Relaxed structures from a DFT study of SiCl4 adsorbed on bare β-Ga2O3(010)

They can include metastable forms and reference structures, such as a clean host or a free molecule. Learned potentials proposed many of the starting structures, and made any amorphous part.

A slab (Cl4Ga48O72Si), relaxed in r2SCAN+rVV10 with the first 40 atoms held:
125
Lattice="11.595 0 0 -2.9132 11.8541 0 0 0 29" pbc="T T F"
O 1.456 0.069 5.014
O 7.253 0.069 5.014
O 1.499 3.641 5.036
O 7.296 3.641 5.036
O 4.134 3.983 5
O 9.931 3.983 5
O -1.263 7.878 5.001
O 4.535 7.878 5.001
O 1.372 8.219 5.035
O 7.17 8.219 5.035
O 1.415 11.791 5.014
O 7.213 11.791 5.014
Ga 1.415 1.8 5.404
Ga 7.213 1.8 5.404
Ga -0.049 4.481 5.366
Ga 5.748 4.481 5.366
Ga 2.92 7.38 5.366
Ga 8.718 7.38 5.366
Ga 1.456 10.06 5.404
Ga 7.253 10.06 5.404
Ga 4.34 0.983 6.488
Ga 10.137 0.983 6.488
Ga 3.006 4.064 6.47
Ga 8.803 4.064 6.47
Ga -0.135 7.796 6.471
Ga 5.663 7.796 6.471
Ga -1.469 10.877 6.488
Ga 4.329 10.877 6.488
O 0.099 5.854 6.574
O 5.896 5.854 6.574
O 2.772 6.006 6.574
O 8.57 6.006 6.574
O 0.068 2.008 6.723
O 5.866 2.008 6.723
O 2.818 2.07 6.684
O 8.616 2.07 6.684
O 0.053 9.79 6.684
O 5.85 9.79 6.684
O 2.803 9.852 6.723
O 8.6 9.852 6.723
O 9.987 4.072 8.037
O -1.321 7.786 8.034
O 4.483 7.76 8.047
O 1.496 0.004 8.106
O 4.289 0.046 8.128
O 10.096 0.019 8.113
O 7.354 3.882 8.12
O 4.191 4.063 8.092
O 1.318 7.985 8.107
O 7.115 7.973 8.12
O 4.364 11.852 8.104
Ga 1.33 1.907 8.195
O 1.575 3.868 8.15
Ga 0.015 4.897 8.174
Ga 5.81 4.933 8.21
Ga 2.858 6.93 8.192
Ga 8.66 6.934 8.186
Ga 1.56 9.986 8.231
Ga 7.101 1.901 8.256
Ga 7.353 9.966 8.268
Ga 8.802 4.018 9.524
Ga -0.128 7.836 9.494
Ga 5.681 7.85 9.522
O 8.543 2.079 9.65
Ga 3.047 4.022 9.61
O 0.12 9.793 9.627
O 5.925 9.788 9.605
Ga -1.412 10.85 9.637
Ga 4.401 10.832 9.629
Ga 4.316 1.036 9.689
Ga 10.047 0.998 9.656
O 0.053 1.922 9.65
O 2.736 2.077 9.713
O 0.095 5.93 9.663
O 2.83 5.913 9.709
O 5.799 5.916 9.745
O 8.619 5.914 9.685
O 2.79 9.96 9.701
O 5.91 1.92 9.752
O 8.574 10 9.751
O 10.063 3.973 11.016
O -1.329 7.87 11.013
O 4.471 7.968 11.036
Ga 1.197 1.887 11.092
O 1.459 8.025 11.069
O 7.279 8.018 11.13
O 1.567 0.054 11.204
O 7.252 3.885 11.163
Ga 1.618 9.93 11.221
O 1.294 11.802 11.167
O 4.548 11.85 11.192
O 10.152 0.05 11.271
O 1.45 3.784 11.271
O 4.102 3.982 11.275
Ga -0.038 4.996 11.261
Ga 2.965 6.949 11.255
Ga 8.733 6.871 11.29
Ga 7.06 1.931 11.353
Ga 5.718 4.933 11.369
Ga 7.601 9.953 11.437
Ga 5.815 7.733 12.341
Ga 0.006 7.76 12.323
Ga 8.755 4.135 12.377
O 8.636 2.323 12.626
Ga 2.771 4.365 12.596
O 0.199 9.566 12.636
Ga 9.956 1.102 12.75
O 0.128 6.038 12.717
O 5.977 9.537 12.682
Ga 4.633 10.741 12.675
Ga -1.201 10.752 12.679
Ga 4.939 0.343 12.823
O 5.89 1.812 12.786
O 8.755 5.863 12.78
O 5.84 6.026 12.799
O 2.925 6.111 12.825
O 0.128 1.809 12.886
O 8.775 10.073 12.859
O 2.834 10.469 12.859
O 2.102 3.289 13.918
Cl 3.061 0.258 14.119
Si 0.672 2.668 14.208
Cl 8.811 0.005 14.386
Cl -0.836 4.003 14.619
Cl 0.62 1.436 15.826
